Relaxed point defects in Mg2SeS (P-4m2)

Each is one defect in a periodic cell, named by the atoms that it adds and removes. Nearby atoms may have rearranged, and its site needn't be the most stable one. Unless it was free, the lattice is the bulk crystal's, which may come from another functional.

One interstitial Ni atom (Mg24NiS12Se12, charge +2, atomic moments summing to 1.8 μB), relaxed in HSE06:
49
Lattice="-4.1056 -8.2113 -5.7972 4.1056 -8.2113 5.7972 -8.2113 4.1056 5.7972" pbc="T T T"
S -2.046 -10.281 -2.865
S -6.327 -6.152 -2.77
Mg -2.062 -4.091 -1.591
Mg -2.045 -12.347 -1.508
Mg -6.177 -8.257 -1.465
Mg -2.066 -8.218 -1.548
Mg -6.219 -4.032 -1.509
Se -4.118 -4.103 -0.076
Se -4.075 -12.301 0.044
Se -4.097 -8.207 0.011
Se -0.037 -4.095 -0.023
Se -8.389 -3.949 -0.017
Se -8.187 -8.199 0.104
Mg 0.039 -10.26 1.503
Mg -4.091 -10.247 1.55
Mg -0.035 -6.156 1.519
Mg -8.274 -6.086 1.519
Mg -4.056 -6.118 1.473
Mg -4.004 -2.078 1.488
Mg 0.046 -2.05 1.525
Mg -0.247 -14.361 1.704
Mg -7.983 -2.046 1.696
S -10.27 -2.054 2.686
S -6.159 -5.978 2.785
S -2.025 -10.272 2.854
S -2.068 -6.163 2.924
S 2.023 -6.15 2.903
S -1.993 -2.043 2.892
S -5.987 -2.057 2.972
S -6.158 -10.268 3.121
Mg -6.202 -12.567 4.082
Mg -6.172 -7.965 4.074
Mg -2.047 -8.245 4.23
Mg 2.061 -8.179 4.254
Mg -2.005 -4.097 4.276
Mg -6.09 -4.076 4.359
Mg -6.122 -0.044 4.367
Se -4.237 -8.375 5.748
Se -8.094 -12.179 5.8
Ni -6.168 -10.265 5.758
Se -8.07 -8.344 5.793
Se 0.005 -8.243 5.76
Se -8.219 -4.107 5.768
Se -4.027 -4.115 5.864
Mg -4.173 -6.232 7.269
Mg -0.031 -6.201 7.267
Mg -4.125 -2.062 7.398
S -2.099 -6.347 8.597
S -6.149 -6.133 8.689

One interstitial Ni atom (Mg24NiS12Se12, charge +1, atomic moments summing to 1 μB), loosely relaxed in HSE06:
49
Lattice="-4.1056 -8.2113 -5.7972 4.1056 -8.2113 5.7972 -8.2113 4.1056 5.7972" pbc="T T T"
S -2.09 -10.177 -2.918
S -6.238 -6.158 -2.868
S -2.104 -6.242 -2.913
Mg -2.092 -12.316 -1.491
Mg -6.212 -8.214 -1.498
Mg -6.194 -4.102 -1.522
Mg -2.112 -4.103 -1.483
Mg -2.092 -8.21 -1.36
Se -0.041 -12.292 0.015
Se -4.179 -8.2 0.048
Se -8.286 -4.11 0.044
Se -4.167 -4.127 0.017
Se -0.047 -4.127 0.004
Se -0.023 0.003 0.011
Se -0.012 -8.208 0.066
Mg -0.131 -14.315 1.546
Mg -4.144 -10.259 1.55
Ni -10.381 -4.102 1.532
Mg -4.149 -2.06 1.534
Mg -0.121 -2.105 1.544
Mg -0.045 -10.265 1.573
Mg -8.164 -6.2 1.563
Mg -4.137 -6.157 1.576
Mg -0.038 -6.149 1.572
Mg -8.179 -2.016 1.563
S -6.194 -10.251 2.915
S -2.102 -10.266 2.932
S 2.021 -10.289 2.927
S -2.086 -6.155 2.934
S 2.031 -6.131 2.923
S -6.174 -2.059 2.943
S -2.116 -2.053 2.931
S -6.175 -6.156 2.961
Mg -6.189 -12.321 4.196
Mg 1.975 -8.209 4.239
Mg -6.181 -8.221 4.31
Mg -2.081 -8.208 4.296
Mg -6.182 -4.103 4.325
Mg -2.101 -4.109 4.305
Mg -6.19 0.007 4.293
Se -4.131 -8.218 5.823
Se -0.017 -8.22 5.81
Se -4.136 -4.107 5.841
Se -0.033 -4.082 5.805
Se -4.152 0.004 5.824
Mg -4.145 -6.168 7.335
Mg -0.051 -6.154 7.305
Mg -4.135 -2.047 7.336
S -2.088 -6.172 8.695

One interstitial Ni atom (Mg24NiS12Se12), relaxed in HSE06:
49
Lattice="-4.1056 -8.2113 -5.7972 4.1056 -8.2113 5.7972 -8.2113 4.1056 5.7972" pbc="T T T"
S -2.091 -10.228 -2.914
S -6.21 -6.159 -2.883
S -2.091 -6.199 -2.913
Mg -2.09 -12.291 -1.521
Mg -6.178 -8.211 -1.511
Mg -6.176 -4.108 -1.52
Mg -2.086 -4.134 -1.523
Mg -2.106 -8.214 -1.42
Se -0.047 -12.322 0.019
Se -8.242 -4.105 -0.007
Se -4.133 -4.118 0.013
Se -0.039 -4.108 0.012
Se -0.002 -0.01 0.002
Se -4.163 -8.204 0.064
Se -0.031 -8.209 0.051
Mg -0.069 -14.388 1.545
Mg -0.031 -10.275 1.547
Mg -8.239 -6.137 1.539
Mg -8.243 -2.075 1.537
Mg -4.147 -2.056 1.533
Mg -0.074 -2.051 1.549
Mg -4.142 -10.263 1.563
Mg -4.147 -6.149 1.571
Mg -0.035 -6.146 1.553
Ni -10.552 -4.107 1.852
S -6.197 -10.261 2.921
S -2.082 -10.261 2.922
S 2.023 -10.28 2.918
S -6.201 -6.149 2.935
S -2.086 -6.146 2.931
S 2.023 -6.144 2.919
S -6.194 -2.053 2.913
S -2.11 -2.058 2.923
Mg -6.181 -12.324 4.265
Mg -6.199 -8.212 4.301
Mg -2.084 -8.206 4.293
Mg 2.022 -8.212 4.273
Mg -6.209 -4.096 4.298
Mg -2.1 -4.099 4.308
Mg -6.188 0.004 4.291
Se -4.138 -8.222 5.814
Se -0.019 -8.213 5.807
Se -4.154 -4.103 5.827
Se -0.032 -4.087 5.811
Se -4.135 0.014 5.814
Mg -4.143 -6.168 7.334
Mg -0.037 -6.154 7.322
Mg -4.138 -2.037 7.335
S -2.085 -6.164 8.697

One interstitial Ni atom (Mg24NiS12Se12, charge +4, atomic moments summing to 3.2 μB), relaxed in HSE06:
49
Lattice="-4.1056 -8.2113 -5.7972 4.1056 -8.2113 5.7972 -8.2113 4.1056 5.7972" pbc="T T T"
S -6.332 -6.163 -2.786
Mg -2.072 -8.193 -1.736
Mg -6.163 -8.273 -1.561
Mg -1.982 -4.105 -1.639
Mg -2.055 -12.346 -1.515
Mg -6.288 -4.034 -1.528
Se -4.11 -4.022 -0.146
Se -4.044 -8.172 0.049
Se -0.152 -8.207 0.04
Se -8.413 -3.961 -0.031
Se -8.088 -8.225 0.103
Mg 0.011 -10.323 1.535
Mg -8.291 -6.085 1.476
Mg 0.066 -2.062 1.472
Mg -4.16 -10.312 1.61
Mg -0.058 -6.109 1.575
Mg -4.088 -6.04 1.551
Mg -4.007 -2.081 1.608
Mg -7.979 -2.034 1.636
Mg -0.273 -14.341 1.662
S -10.274 -2.037 2.639
S -2.076 -10.293 2.839
S -6.204 -5.961 2.774
S -10.26 -6.195 2.899
S -2.112 -6.142 2.943
S 2.006 -6.148 2.914
S -1.961 -2.067 2.882
S -6.02 -2.054 2.969
S -6.191 -10.278 3.11
Mg -6.23 -12.584 4.077
Mg -6.221 -7.96 4.059
Mg -2.149 -8.259 4.183
Mg 2.116 -8.198 4.204
Mg -6.178 -4.073 4.32
Mg -2.088 -4.095 4.294
Mg -6.091 -0.04 4.354
Se -4.28 -8.371 5.717
Se -0.017 -8.317 5.676
Se -8.105 -12.179 5.8
Ni -6.187 -10.267 5.752
Se -8.1 -8.332 5.779
Se -0.022 -4.143 5.823
Se -8.203 -0.017 5.762
Se -4.15 -4.11 5.863
Mg -4.201 -6.247 7.243
Mg -0.06 -6.228 7.318
Mg -4.144 -2.075 7.421
S -2.12 -6.364 8.583
S -6.158 -6.151 8.674

One interstitial Ni atom (Mg24NiS12Se12, charge +3, atomic moments summing to 2.5 μB), relaxed in HSE06:
49
Lattice="-4.1056 -8.2113 -5.7972 4.1056 -8.2113 5.7972 -8.2113 4.1056 5.7972" pbc="T T T"
S -2.047 -10.275 -2.868
S -6.315 -6.156 -2.778
Mg -2.006 -8.209 -1.576
Mg -2.002 -4.093 -1.62
Mg -1.997 -12.343 -1.539
Mg -6.233 -8.256 -1.472
Mg -6.275 -4.035 -1.527
Se -4.117 -4.094 -0.118
Se -4.064 -12.3 0.013
Se -4.095 -8.191 -0.03
Se -0.036 -4.103 -0.015
Se -8.398 -3.964 -0.012
Se -8.199 -8.199 0.114
Mg 0.047 -10.247 1.493
Mg -0.013 -6.161 1.514
Mg -8.275 -6.093 1.525
Mg 0.059 -2.063 1.519
Mg -4.112 -10.247 1.622
Mg -4.056 -6.103 1.559
Mg -4.008 -2.076 1.581
Mg -0.236 -14.357 1.695
Mg -7.991 -2.044 1.687
S -10.27 -2.051 2.69
S -2.018 -10.277 2.849
S -6.162 -5.97 2.795
S -2.046 -6.16 2.924
S 2.021 -6.153 2.906
S -1.974 -2.038 2.899
S -6.008 -2.056 2.974
S -6.18 -10.268 3.11
Mg -6.221 -12.572 4.089
Mg -6.184 -7.96 4.076
Mg -2.083 -8.248 4.211
Mg 2.11 -8.191 4.221
Mg -2.035 -4.095 4.266
Mg -6.087 -4.068 4.372
Mg -6.128 -0.05 4.382
Ni -6.168 -10.262 5.744
Se -4.238 -8.361 5.744
Se 0.014 -8.263 5.724
Se -8.106 -12.192 5.811
Se -8.07 -8.331 5.799
Se -8.207 -4.1 5.769
Se -4.024 -4.118 5.861
Mg -4.17 -6.225 7.264
Mg -0.047 -6.214 7.333
Mg -4.143 -2.068 7.385
S -2.112 -6.354 8.611
S -6.149 -6.141 8.677
